Relaxed structures from a DFT study of Al in place of Hf paired with a vacancy of O at the 180° domain wall on (100) in polar orthorhombic (Pca21) HfO2

They can include metastable forms and reference structures, such as a clean host or a free molecule. Learned potentials proposed many of the starting structures, and made any amorphous part.

The defect with the wall at one place (AlHf63O127, charge +1), relaxed in r2SCAN+rVV10:
191
Lattice="5.0433 5.0175 0 -5.0433 5.0175 0 -0.0796 -0.0986 41.7542" pbc="T T T"
Hf 0.092 4.917 0.166
Hf 0.092 9.935 0.165
O -2.797 5.771 0.607
O 2.245 5.771 0.607
O -1.249 3.406 1.257
O -1.249 8.423 1.257
O 1.272 3.589 1.364
O 1.272 8.606 1.364
O -0.481 0.788 1.945
O -0.481 5.805 1.945
Hf -2.418 4.894 2.432
Hf 2.625 4.894 2.431
Hf 0.053 2.568 2.773
Hf 0.053 7.586 2.773
O -3.099 6.629 3.249
O 1.944 6.63 3.249
O -1.188 3.951 3.854
O 3.855 3.951 3.854
O -3.719 3.937 3.989
O 1.324 3.937 3.989
O -0.619 1.599 4.535
O -0.619 6.617 4.535
Hf -2.461 2.578 5.036
Hf 2.583 2.578 5.036
Hf 0.058 4.904 5.384
Hf 0.058 9.921 5.384
O -3.153 5.895 5.899
O 1.89 5.895 5.899
O -1.213 3.546 6.454
O -1.213 8.564 6.453
O 1.311 3.548 6.617
O 1.311 8.566 6.617
O -0.637 0.881 7.154
O -0.638 5.898 7.154
Hf -2.477 4.93 7.655
Hf 2.566 4.93 7.654
Hf 0.037 2.595 7.998
Hf 0.037 7.612 7.998
O -3.173 6.631 8.531
O 1.872 6.632 8.53
O -1.227 3.968 9.069
O 3.816 3.968 9.066
O -3.752 3.971 9.24
O 1.291 3.972 9.239
O -0.663 1.626 9.777
O -0.662 6.641 9.776
Hf -2.493 2.605 10.272
Hf 2.55 2.606 10.271
Hf 0.022 4.936 10.614
Hf 0.023 9.957 10.614
O -3.196 5.933 11.16
O 1.843 5.932 11.155
O -1.247 3.585 11.69
O -1.246 8.605 11.681
O 1.276 3.573 11.865
O 1.277 8.597 11.865
O -0.677 0.92 12.402
O -0.681 5.936 12.402
Hf -2.512 4.96 12.892
Hf 2.53 4.962 12.889
Hf 0.002 2.629 13.238
Hf 0.007 7.645 13.227
O -3.222 6.645 13.802
O 1.837 6.664 13.782
O -1.262 3.993 14.309
O 3.786 3.989 14.285
O -3.785 4.006 14.494
O 1.255 4.01 14.479
O -0.697 6.669 15.031
O -0.7 1.655 15.05
Hf -2.53 2.627 15.516
Hf 2.528 2.64 15.5
Hf -5.039 4.971 15.854
Hf -0.016 4.977 15.854
O 1.784 5.97 16.42
O -3.248 5.995 16.487
O -1.268 3.619 16.926
O -1.258 8.666 16.871
O 1.278 3.599 17.054
O 1.27 8.634 17.094
O -0.774 5.925 17.718
O -0.668 0.928 17.752
Hf -2.604 4.946 18.189
Hf 2.539 4.982 18.169
Hf 0.067 2.69 18.358
Hf 0.024 7.644 18.443
O 1.903 6.748 18.948
O -3.335 6.647 19.155
O 3.658 3.752 19.428
O -1.336 3.698 19.573
O 1.161 4.149 19.601
O -3.937 4.153 19.776
O -0.272 6.745 20.299
Hf -2.621 2.535 20.741
Hf -2.371 7.538 20.731
Hf -0.132 4.858 21.042
O 3.669 6.007 20.957
Al -0.028 9.759 21.201
O -2.061 5.693 21.504
O 1.29 3.335 22.068
O -1.255 3.516 22.25
O 1.24 8.374 22.187
O -1.212 8.678 22.185
O 0.628 0.72 22.622
O 0.823 5.824 22.598
Hf 2.461 4.735 23.343
Hf -2.604 4.793 23.299
Hf -0.024 2.4 23.556
Hf -0.001 7.496 23.639
O 3.177 6.479 24.017
O -1.84 6.522 24.06
O 1.219 3.817 24.648
O -3.84 3.836 24.714
O -1.296 3.788 24.834
O 3.747 3.805 24.838
O 0.679 1.442 25.298
O 0.692 6.446 25.29
Hf -2.551 2.465 25.895
Hf -2.562 7.464 25.898
Hf -0.048 4.777 26.235
Hf -0.034 9.808 26.257
O -1.87 5.767 26.714
O 3.177 5.775 26.71
O 1.215 3.414 27.257
O 1.223 8.421 27.278
O -1.305 3.431 27.446
O -1.308 8.448 27.443
O 0.654 0.769 27.96
O 0.64 5.781 27.953
Hf -2.566 4.793 28.523
Hf 2.47 4.8 28.512
Hf -0.053 2.462 28.862
Hf -0.052 7.478 28.86
O -1.888 6.505 29.348
O 3.155 6.506 29.346
O -3.842 3.849 29.889
O 1.201 3.847 29.881
O -1.318 3.836 30.061
O 3.724 3.839 30.058
O 0.63 1.493 30.591
O 0.633 6.508 30.589
Hf -2.588 2.486 31.137
Hf 2.456 2.488 31.135
Hf -0.073 4.819 31.48
Hf -0.073 9.835 31.478
O -1.904 5.799 31.971
O 3.138 5.798 31.971
O 1.186 3.452 32.508
O 1.185 8.468 32.511
O -1.339 3.456 32.68
O -1.339 8.473 32.679
O 0.606 0.792 33.217
O 0.606 5.81 33.217
Hf -2.603 4.83 33.752
Hf 2.441 4.829 33.752
Hf -0.089 2.494 34.096
Hf -0.089 7.512 34.096
O -1.929 6.544 34.593
O 3.114 6.544 34.593
O -3.877 3.877 35.132
O 1.166 3.876 35.131
O -1.353 3.877 35.294
O 3.69 3.877 35.294
O 0.586 1.529 35.849
O 0.586 6.547 35.849
Hf -2.625 2.521 36.366
Hf 2.418 2.521 36.366
Hf -0.106 4.846 36.714
Hf -0.106 9.864 36.714
O -1.948 5.825 37.213
O 3.095 5.825 37.213
O 1.152 3.487 37.759
O 1.152 8.504 37.759
O -1.378 3.473 37.894
O -1.378 8.491 37.894
O 0.532 0.794 38.499
O 0.532 5.812 38.499
Hf -2.62 4.856 38.977
Hf 2.424 4.856 38.977
Hf -0.149 2.53 39.319
Hf -0.149 7.548 39.319
O -2.086 6.637 39.803
O 2.957 6.637 39.803
O -3.839 3.835 40.385
O 1.204 3.835 40.385
O -1.317 4.019 40.491
O 3.726 4.019 40.491
O 0.23 1.653 41.141
O 0.23 6.67 41.141
Hf -2.659 2.506 41.585
Hf 2.385 2.506 41.585

The defect with the wall at one place (AlHf63O127, charge +1), relaxed in r2SCAN+rVV10:
191
Lattice="5.0433 5.0175 0 -5.0433 5.0175 0 -0.0796 -0.0986 41.7542" pbc="T T T"
Hf -4.924 4.932 0.175
Hf 0.12 4.932 0.175
O -2.785 5.775 0.617
O 2.259 5.775 0.617
O -1.227 3.401 1.26
O -1.227 8.419 1.26
O 1.291 3.589 1.371
O 1.291 8.606 1.371
O -0.467 0.782 1.949
O -0.467 5.8 1.949
Hf -2.395 4.878 2.443
Hf 2.648 4.878 2.443
Hf 0.075 2.557 2.784
Hf 0.075 7.574 2.784
O -3.082 6.609 3.254
O 1.961 6.609 3.254
O -1.168 3.926 3.862
O 3.875 3.926 3.862
O -3.695 3.911 3.997
O 1.348 3.911 3.997
O -0.595 1.568 4.539
O -0.595 6.585 4.539
Hf -2.44 2.54 5.048
Hf -2.44 7.557 5.048
Hf 0.08 4.87 5.397
Hf 0.08 9.888 5.397
O -3.126 5.851 5.906
O 1.917 5.851 5.906
O -1.188 3.497 6.46
O -1.188 8.514 6.46
O 1.333 3.5 6.622
O 1.333 8.517 6.622
O -0.616 0.827 7.161
O -0.616 5.845 7.161
Hf -2.451 4.867 7.667
Hf 2.592 4.867 7.667
Hf 0.063 2.536 8.01
Hf 0.063 7.554 8.01
O -3.15 6.565 8.536
O 1.894 6.565 8.536
O -1.204 3.897 9.077
O 3.839 3.897 9.077
O -3.725 3.899 9.247
O 1.318 3.899 9.246
O -0.634 1.548 9.782
O -0.634 6.565 9.782
Hf -2.47 2.521 10.285
Hf -2.47 7.539 10.284
Hf 0.047 4.856 10.626
Hf 0.047 9.874 10.627
O -3.166 5.84 11.164
O 1.876 5.84 11.163
O -1.218 3.488 11.696
O -1.218 8.506 11.696
O 1.302 3.483 11.869
O 1.302 8.501 11.871
O -0.653 0.816 12.405
O -0.654 5.833 12.405
Hf -2.484 4.854 12.903
Hf 2.559 4.853 12.901
Hf 0.032 2.522 13.244
Hf 0.031 7.538 13.243
O -3.19 6.545 13.792
O 1.856 6.546 13.787
O -1.236 3.877 14.319
O 3.807 3.877 14.316
O -3.756 3.884 14.496
O 1.287 3.888 14.494
O -0.671 1.529 15.029
O -0.669 6.548 15.028
Hf -2.503 2.502 15.517
Hf -2.503 7.524 15.523
Hf 0.015 4.843 15.867
Hf 0.014 9.857 15.859
O -3.205 5.83 16.427
O 1.837 5.833 16.422
O -1.253 3.475 16.935
O -1.251 8.5 16.931
O 1.268 3.457 17.113
O 1.273 8.483 17.123
O -0.688 0.799 17.652
O -0.696 5.825 17.659
Hf -2.512 4.825 18.136
Hf 2.53 4.843 18.145
Hf -0.009 2.496 18.477
Hf -0.001 7.54 18.491
O -3.237 6.515 19.068
O 1.788 6.524 19.083
O -1.254 3.836 19.533
O 3.775 3.849 19.551
O 1.274 3.867 19.68
O -3.816 3.905 19.771
O -0.702 1.438 20.308
O -0.757 6.534 20.277
Hf -2.547 7.488 20.703
Hf -2.466 2.514 20.769
Al -4.986 4.892 20.778
Hf 0.09 4.876 21.058
O -3.563 5.799 21.705
O 1.851 5.839 21.708
O -1.122 3.584 22.12
O -0.961 9.041 22.146
O 1.389 3.442 22.213
O 1.511 8.279 22.408
O -0.644 5.953 22.814
Hf 2.609 4.841 23.318
Hf -2.472 4.917 23.269
Hf 0.034 7.693 23.572
Hf 0.166 2.605 23.709
O -1.582 1.49 23.943
O -2.803 6.783 24.033
O 1.263 4.117 24.729
O -3.784 4.193 24.747
O -1.218 3.905 24.783
O -1.248 8.757 24.836
O 0.774 6.647 25.188
O 0.398 1.781 25.596
Hf -2.494 2.625 25.884
Hf 2.388 2.573 25.958
Hf 0.011 4.968 26.243
Hf -0.053 9.946 26.262
O -1.832 5.913 26.637
O 3.089 5.873 26.678
O 1.223 3.58 27.329
O 1.254 8.535 27.266
O -1.277 3.584 27.423
O -1.289 8.613 27.465
O 0.639 5.935 27.948
O 0.675 0.867 27.991
Hf -2.549 4.907 28.519
Hf 2.481 4.931 28.535
Hf -0.033 2.59 28.87
Hf -0.038 7.624 28.864
O -1.882 6.632 29.323
O 3.174 6.644 29.331
O -3.812 3.97 29.893
O 1.219 3.972 29.903
O -1.297 3.956 30.055
O 3.742 3.955 30.071
O 0.64 1.612 30.597
O 0.647 6.623 30.584
Hf -2.565 2.593 31.142
Hf 2.476 2.59 31.141
Hf -0.047 4.926 31.486
Hf -0.049 9.944 31.488
O -1.888 5.896 31.966
O 3.154 5.897 31.968
O 1.208 3.543 32.515
O 1.207 8.561 32.512
O -1.313 3.551 32.678
O -1.313 8.569 32.683
O 0.63 0.88 33.221
O 0.631 5.9 33.218
Hf -2.582 4.908 33.759
Hf 2.462 4.908 33.76
Hf -0.068 2.578 34.104
Hf -0.068 7.596 34.105
O -1.905 6.62 34.593
O 3.138 6.62 34.593
O -3.852 3.948 35.136
O 1.191 3.948 35.137
O -1.331 3.948 35.298
O 3.712 3.948 35.299
O 0.606 6.612 35.85
O 0.606 1.595 35.85
Hf -2.6 2.577 36.373
Hf 2.443 2.577 36.374
Hf -0.081 4.907 36.724
Hf -0.081 9.925 36.724
O -1.927 5.877 37.217
O 3.116 5.877 37.217
O 1.174 3.534 37.762
O 1.174 8.551 37.761
O -1.352 3.521 37.897
O -1.352 8.539 37.897
O 0.56 0.838 38.503
O 0.56 5.855 38.503
Hf -2.596 4.888 38.987
Hf 2.447 4.888 38.987
Hf -0.128 2.567 39.329
Hf -0.128 7.585 39.329
O -2.058 6.665 39.808
O 2.985 6.666 39.808
O -3.812 3.855 40.388
O 1.232 3.855 40.388
O -1.293 4.046 40.498
O 3.751 4.046 40.498
O 0.257 1.668 41.142
O 0.257 6.686 41.142
Hf -2.641 2.512 41.596
Hf 2.402 2.512 41.596

The defect with the wall at one place (AlHf63O127, charge +1), relaxed in r2SCAN+rVV10:
191
Lattice="5.0433 5.0175 0 -5.0433 5.0175 0 -0.0796 -0.0986 41.7542" pbc="T T T"
Hf -4.944 4.917 0.167
Hf 0.099 4.917 0.167
O -2.794 5.768 0.607
O 2.249 5.768 0.607
O -1.24 3.399 1.253
O -1.24 8.417 1.253
O 1.28 3.584 1.362
O 1.28 8.602 1.362
O -0.475 0.781 1.943
O -0.475 5.798 1.943
Hf -2.407 4.883 2.432
Hf 2.636 4.883 2.432
Hf 0.065 2.559 2.774
Hf 0.065 7.576 2.774
O -3.088 6.617 3.246
O 1.955 6.617 3.246
O -1.175 3.937 3.852
O 3.868 3.937 3.852
O -3.703 3.921 3.985
O 1.34 3.922 3.985
O -0.602 1.582 4.531
O -0.602 6.6 4.531
Hf -2.445 2.559 5.036
Hf -2.445 7.576 5.036
Hf 0.076 4.886 5.384
Hf 0.076 9.903 5.384
O -3.131 5.871 5.894
O 1.912 5.871 5.895
O -1.191 3.521 6.449
O -1.191 8.538 6.449
O 1.332 3.524 6.61
O 1.332 8.541 6.61
O -0.615 0.854 7.15
O -0.615 5.871 7.15
Hf -2.453 4.899 7.652
Hf 2.591 4.899 7.653
Hf 0.063 2.565 7.996
Hf 0.063 7.583 7.996
O -3.146 6.601 8.524
O 1.898 6.601 8.525
O -1.2 3.936 9.064
O 3.844 3.936 9.063
O -3.722 3.937 9.232
O 1.321 3.938 9.231
O -0.631 1.59 9.77
O -0.63 6.607 9.769
Hf -2.463 2.569 10.268
Hf 2.58 2.568 10.269
Hf 0.053 4.899 10.608
Hf 0.055 9.918 10.612
O -3.159 5.888 11.148
O 1.878 5.894 11.15
O -1.212 3.541 11.684
O -1.21 8.558 11.68
O 1.311 3.537 11.852
O 1.313 8.554 11.857
O -0.644 0.875 12.388
O -0.642 5.886 12.39
Hf -2.474 4.914 12.888
Hf 2.566 4.917 12.88
Hf 0.039 2.583 13.226
Hf 0.047 7.588 13.227
O -3.179 6.613 13.768
O 1.872 6.607 13.786
O -1.219 3.946 14.308
O 3.824 3.942 14.289
O -3.74 3.947 14.48
O 1.302 3.964 14.476
O -0.664 1.596 15.008
O -0.661 6.614 15.012
Hf -2.479 2.585 15.514
Hf 2.557 2.591 15.489
Hf 0.02 9.921 15.823
Hf 0.033 4.915 15.862
O -3.207 5.912 16.38
O 1.84 5.936 16.448
O -1.229 3.565 16.937
O -1.232 8.58 16.896
O 1.3 3.541 17.084
O 1.295 8.558 17.116
O -0.672 0.876 17.61
O -0.673 5.918 17.647
Hf 2.551 4.9 18.127
Hf -2.524 4.979 18.08
Hf 0.062 2.521 18.468
Hf 0.008 7.641 18.484
O -3.144 6.673 18.996
O 1.846 6.577 19.208
O -1.287 3.938 19.532
O 3.758 3.882 19.467
O 1.255 4.011 19.693
O -3.817 4.112 19.721
O -0.582 1.551 20.244
O -0.595 6.621 20.272
Hf 2.642 2.683 20.745
Hf -2.484 2.76 20.654
Hf -0.077 4.845 21.018
Al -4.668 5.224 21.079
O -3.073 5.952 21.605
O -1.172 3.46 22.123
O 1.399 3.883 22.221
O 1.33 8.57 22.19
O -1.228 8.362 22.293
O -0.497 0.763 22.705
O -0.52 5.788 22.828
Hf -2.414 4.857 23.347
Hf 2.83 4.772 23.478
Hf 0.134 7.523 23.634
Hf 0.163 2.522 23.651
O 2.054 6.587 23.93
O -3.039 6.609 24.148
O -1.117 3.854 24.701
O -3.642 3.885 24.817
O -1.086 8.859 24.831
O 1.409 3.865 24.86
O -0.468 1.533 25.386
O -0.42 6.574 25.475
Hf -2.39 2.504 25.901
Hf -2.382 7.501 25.984
Hf -4.842 4.815 26.298
Hf 0.174 4.811 26.259
O -2.76 5.65 26.636
O 2.27 5.679 26.593
O 1.294 3.252 27.401
O -1.235 3.565 27.355
O 1.291 8.274 27.377
O -1.228 8.625 27.409
O 0.294 0.678 28.121
O 0.294 5.669 28.121
Hf 2.414 4.832 28.544
Hf -2.609 4.81 28.555
Hf -0.073 2.509 28.888
Hf -0.073 7.514 28.883
O -2.026 6.598 29.271
O 3.008 6.609 29.272
O -3.855 3.918 29.939
O 1.191 3.923 29.95
O -1.332 3.866 30.05
O 3.707 3.865 30.056
O 0.561 1.57 30.631
O 0.561 6.587 30.633
Hf -2.618 2.527 31.147
Hf 2.428 2.53 31.145
Hf -0.089 4.852 31.494
Hf -0.093 9.869 31.488
O -1.948 5.818 31.945
O 3.094 5.818 31.945
O 1.171 3.476 32.536
O 1.169 8.495 32.532
O -1.353 3.487 32.675
O -1.353 8.506 32.678
O 0.577 0.813 33.227
O 0.579 5.831 33.228
Hf -2.621 4.856 33.756
Hf 2.424 4.854 33.759
Hf -0.101 2.524 34.104
Hf -0.101 7.543 34.104
O -1.948 6.574 34.584
O 3.095 6.573 34.584
O -3.885 3.904 35.141
O 1.159 3.904 35.143
O -1.362 3.902 35.293
O 3.681 3.901 35.294
O 0.572 1.554 35.851
O 0.572 6.572 35.852
Hf -2.631 2.539 36.369
Hf 2.412 2.538 36.37
Hf -0.11 4.864 36.719
Hf -0.11 9.882 36.719
O -1.956 5.838 37.209
O 3.087 5.839 37.209
O 1.149 3.499 37.762
O 1.149 8.517 37.762
O -1.379 3.487 37.892
O -1.379 8.504 37.892
O 0.531 0.805 38.499
O 0.531 5.822 38.498
Hf -2.62 4.863 38.98
Hf 2.423 4.863 38.98
Hf -0.149 2.54 39.322
Hf -0.149 7.558 39.322
O -2.084 6.643 39.8
O 2.959 6.643 39.8
O -3.834 3.837 40.384
O 1.209 3.837 40.384
O -1.313 4.025 40.49
O 3.73 4.025 40.49
O 0.234 1.653 41.138
O 0.234 6.671 41.138
Hf -2.655 2.504 41.587
Hf 2.389 2.504 41.587
